Relaxed point defects in W3SSe5 (Cmc21)

Each is one defect in a periodic cell, named by the atoms that it adds and removes. Nearby atoms may have rearranged, and its site needn't be the most stable one. Unless it was free, the lattice is the bulk crystal's, which may come from another functional.

One W vacancy (S16Se80W47, charge -4, atomic moments summing to 1.7 μB), relaxed in r2SCAN+rVV10:
143
Lattice="-9.8299 -11.3515 0 9.8299 -11.3515 0 -9.8299 0 13.0764" pbc="T T T"
Se -1.634 -21.794 1.602
Se -3.197 -18.97 1.615
Se -1.628 -16.035 1.554
Se 1.638 -16.038 1.559
Se -6.534 -13.276 1.571
Se 6.543 -13.275 1.575
Se -3.26 -13.249 1.57
Se 3.269 -13.25 1.57
Se -8.174 -10.451 1.575
Se -1.629 -10.413 1.571
Se 1.638 -10.413 1.573
Se -6.615 -7.614 1.609
Se -3.289 -7.585 1.575
Se 3.301 -7.588 1.575
Se -1.648 -4.751 1.579
Se 1.658 -4.753 1.579
S -4.884 -16.109 1.724
S 0.004 -13.229 1.725
S -4.876 -10.438 1.702
S 4.883 -10.442 1.704
S 0.005 -7.577 1.728
S -4.936 -4.755 1.725
S 0.002 -1.926 1.715
S 0.006 -18.873 1.787
W -3.324 -20.941 3.23
W -4.885 -17.975 3.237
W -1.567 -17.889 3.25
W 1.585 -17.899 3.248
W -6.494 -15.178 3.243
W -3.284 -15.143 3.244
W 0.001 -15.086 3.247
W 3.292 -15.142 3.245
W -8.212 -12.372 3.228
W -4.892 -12.284 3.235
W -1.609 -12.309 3.246
W 1.616 -12.311 3.247
W 4.897 -12.287 3.239
W -6.503 -9.582 3.224
W -3.287 -9.494 3.243
W 3.295 -9.497 3.244
W 0.003 -9.442 3.241
W -1.619 -6.656 3.243
W 1.631 -6.658 3.243
W -4.935 -6.622 3.237
W -3.326 -3.827 3.244
W 0.005 -3.781 3.237
W -1.611 -1.023 3.236
Se -11.443 -10.421 4.848
Se -8.236 -10.403 4.813
Se -3.206 -18.973 4.854
Se -6.523 -18.936 4.9
Se -8.177 -16.1 4.895
Se -4.886 -16.116 4.948
Se -1.629 -16.036 4.933
Se 1.636 -16.042 4.93
Se -9.822 -13.27 4.943
Se -6.54 -13.264 4.895
Se -3.271 -13.246 4.906
Se 3.277 -13.248 4.91
Se -1.631 -10.408 4.908
Se 1.637 -10.408 4.908
Se -6.606 -7.622 4.858
Se -3.294 -7.584 4.9
Se 0.006 -7.58 4.945
Se -4.934 -4.764 4.949
Se -1.642 -4.747 4.897
Se -3.284 -1.917 4.898
Se 0.004 -13.232 4.954
Se -4.899 -10.438 4.955
Se 4.902 -10.441 4.961
Se -9.828 -7.487 4.97
Se -6.559 -20.807 8.132
Se -8.191 -17.972 8.131
Se -6.556 -15.132 8.126
Se -3.276 -15.128 8.128
Se -11.471 -12.289 8.111
Se -8.189 -12.289 8.111
Se -1.639 -12.29 8.133
Se 1.639 -12.29 8.133
Se -13.105 -9.456 8.115
Se -6.555 -9.457 8.115
Se -3.272 -9.455 8.132
Se -11.47 -6.617 8.113
Se -8.19 -6.617 8.113
Se -1.638 -6.621 8.131
Se -6.555 -3.777 8.128
Se -3.274 -3.78 8.126
S -4.916 -17.973 8.282
S -9.83 -15.134 8.283
S 0 -15.13 8.282
S -14.748 -12.293 8.285
S -4.912 -12.293 8.284
S -9.83 -9.456 8.272
S 0 -9.458 8.294
S -4.913 -6.622 8.282
W -9.829 -18.941 9.805
W -6.532 -18.904 9.804
W -11.446 -16.067 9.801
W -8.213 -16.067 9.801
W -4.915 -16.105 9.795
W -9.829 -13.26 9.789
W 0.001 -13.264 9.8
W -13.126 -13.224 9.796
W -6.533 -13.224 9.796
W -3.296 -13.225 9.806
W -14.745 -10.424 9.797
W -11.447 -10.39 9.789
W -8.213 -10.39 9.79
W -4.913 -10.424 9.797
W -1.616 -10.39 9.812
W 1.617 -10.39 9.813
W -13.128 -7.551 9.799
W -9.829 -7.586 9.784
W -6.531 -7.551 9.798
W -3.297 -7.552 9.804
W -4.914 -4.753 9.795
W -11.445 -4.716 9.797
W -8.214 -4.716 9.797
W -6.534 -1.873 9.806
Se -9.83 -20.805 11.522
Se -11.465 -17.971 11.472
Se -8.195 -17.971 11.472
Se -4.915 -17.968 11.507
Se -13.11 -15.131 11.46
Se -9.83 -15.124 11.501
Se -6.55 -15.131 11.46
Se -3.277 -15.136 11.462
Se -14.744 -12.288 11.506
Se -11.464 -12.292 11.456
Se -8.196 -12.292 11.456
Se -4.916 -12.288 11.506
Se -1.636 -12.293 11.478
Se -16.382 -9.459 11.475
Se -13.106 -9.457 11.458
Se -9.83 -9.45 11.494
Se -6.554 -9.458 11.458
Se -3.278 -9.459 11.475
Se -11.463 -6.621 11.458
Se -8.196 -6.621 11.457
Se -4.915 -6.616 11.507
Se -9.83 -3.78 11.506
Se -6.553 -3.784 11.462
Se -8.195 -0.941 11.479
